Relaxed crystal structures

NaBaRh4As4 (Cmmm), relaxed in r2SCAN+rVV10:
{"group": "Cmmm", "cell": {"a": 5.643, "b": 12.716, "c": 5.648}, "sites": [["Na", "2a", 0, 0, 0], ["Ba", "2c", 0.5, 0, 0.5], ["Rh", "8m", 0.25, 0.25, 0.2476], ["As", "4i", 0, 0.3611, 0], ["As", "4j", 0, 0.1432, 0.5]]}

NaBa3N (P63/mmc), relaxed in r2SCAN+rVV10:
{"group": "P6_3/mmc", "cell": {"a": 8.457, "c": 6.891}, "sites": [["Na", "2d", "1/3", "2/3", 0.75], ["Ba", "6h", 0.1428, 0.2856, 0.25], ["N", "2a", 0, 0, 0]]}

NaBa2N (P-3m1), relaxed in r2SCAN+rVV10:
{"group": "P-3m1", "cell": {"a": 3.943, "c": 10.654}, "sites": [["Na", "1b", 0, 0, 0.5], ["Ba", "2d", "1/3", "2/3", 0.1407], ["N", "1a", 0, 0, 0]]}

Ba2C6As (P-3m1), relaxed in r2SCAN+rVV10:
{"group": "P-3m1", "cell": {"a": 4.343, "c": 9.355}, "sites": [["Ba", "2d", "1/3", "2/3", 0.3017], ["As", "1b", 0, 0, 0.5], ["C", "6g", 0.3332, 0, 0]]}

NaBaC8 (Pmmm), relaxed in r2SCAN+rVV10:
{"group": "Pmmm", "cell": {"a": 4.335, "b": 5.007, "c": 5.271}, "sites": [["Na", "1a", 0, 0, 0], ["Ba", "1f", 0.5, 0.5, 0], ["C", "2j", 0.1664, 0, 0.5], ["C", "2l", 0.1673, 0.5, 0.5], ["C", "4z", 0.3327, 0.2503, 0.5]]}

Ba2C6As (R-3m), relaxed in r2SCAN+rVV10:
{"group": "R-3m", "cell": {"a": 4.343, "c": 28.106}, "sites": [["Ba", "6c", 0, 0, 0.1007], ["As", "3b", 0, 0, 0.5], ["C", "18f", 0.3334, 0, 0]]}

NaCuAs (P63/mmc), relaxed in PBE:
{"group": "P6_3/mmc", "cell": {"a": 4.052, "c": 8.849}, "sites": [["Na", "2a", 0, 0, 0], ["Cu", "2c", "1/3", "2/3", 0.25], ["As", "2d", "1/3", "2/3", 0.75]]}

NaBaCu2As2 (P-3m1), relaxed in r2SCAN+rVV10:
{"group": "P-3m1", "cell": {"a": 4.135, "c": 8.918}, "sites": [["Ba", "1a", 0, 0, 0], ["Na", "1b", 0, 0, 0.5], ["Cu", "2d", "1/3", "2/3", 0.2792], ["As", "2d", "2/3", "1/3", 0.2666]]}

Na3Be4As4 (P-6m2), relaxed in PBE:
{"group": "P-6m2", "cell": {"a": 7.586, "c": 4.592}, "sites": [["Na", "3k", 0.5018, 0.4982, 0.5], ["Be", "1e", "2/3", "1/3", 0], ["Be", "3j", 0.1648, 0.8352, 0], ["As", "1c", "1/3", "2/3", 0], ["As", "3j", 0.833, 0.167, 0]]}

NaBa2Cu3As3 (P-62m), relaxed in r2SCAN:
{"group": "P-62m", "cell": {"a": 7.22, "c": 4.762}, "sites": [["Na", "1a", 0, 0, 0], ["Ba", "2c", "1/3", "2/3", 0], ["Cu", "3g", 0.329, 0, 0.5], ["As", "3g", 0.6705, 0, 0.5]]}

Na2BaHg3As3 (P-62m), relaxed in r2SCAN:
{"group": "P-62m", "cell": {"a": 7.927, "c": 4.64}, "sites": [["Ba", "1a", 0, 0, 0], ["Na", "2c", "1/3", "2/3", 0], ["Hg", "3g", 0.3576, 0, 0.5], ["As", "3g", 0.6823, 0, 0.5]]}

NaBaCd4As4 (P2/m), relaxed in r2SCAN:
{"group": "P2/m", "cell": {"a": 7.676, "b": 4.471, "c": 7.725, "beta": 89.46}, "sites": [["Ba", "1a", 0, 0, 0], ["Na", "1e", 0.5, 0.5, 0], ["As", "2m", 0.3398, 0, 0.2558], ["As", "2n", 0.8307, 0.5, 0.2672], ["Cd", "2m", 0.3335, 0, 0.6227], ["Cd", "2n", 0.8287, 0.5, 0.6331]]}

NaLi3Ba2As3 (P-62m), relaxed in r2SCAN+rVV10:
{"group": "P-62m", "cell": {"a": 7.865, "c": 4.308}, "sites": [["Na", "1a", 0, 0, 0], ["Ba", "2c", "1/3", "2/3", 0], ["Li", "3g", 0.3083, 0, 0.5], ["As", "3g", 0.6623, 0, 0.5]]}

NaBaC8 (P3m1), relaxed in r2SCAN+rVV10:
{"group": "P3m1", "cell": {"a": 4.296, "c": 8.694}, "sites": [["C", "6e", 0.3332, -0.0001, 0], ["Ba", "1a", 0, 0, 0.3088], ["C", "1b", "1/3", "2/3", 0.4553], ["C", "1b", "1/3", "2/3", 0.5998], ["Na", "1c", "2/3", "1/3", 0.7062]]}

Ba2As (R-3m), relaxed in r2SCAN+rVV10:
{"group": "R-3m", "cell": {"a": 4.725, "c": 24.419}, "sites": [["As", "3a", 0, 0, 0], ["Ba", "6c", 0, 0, 0.262]]}
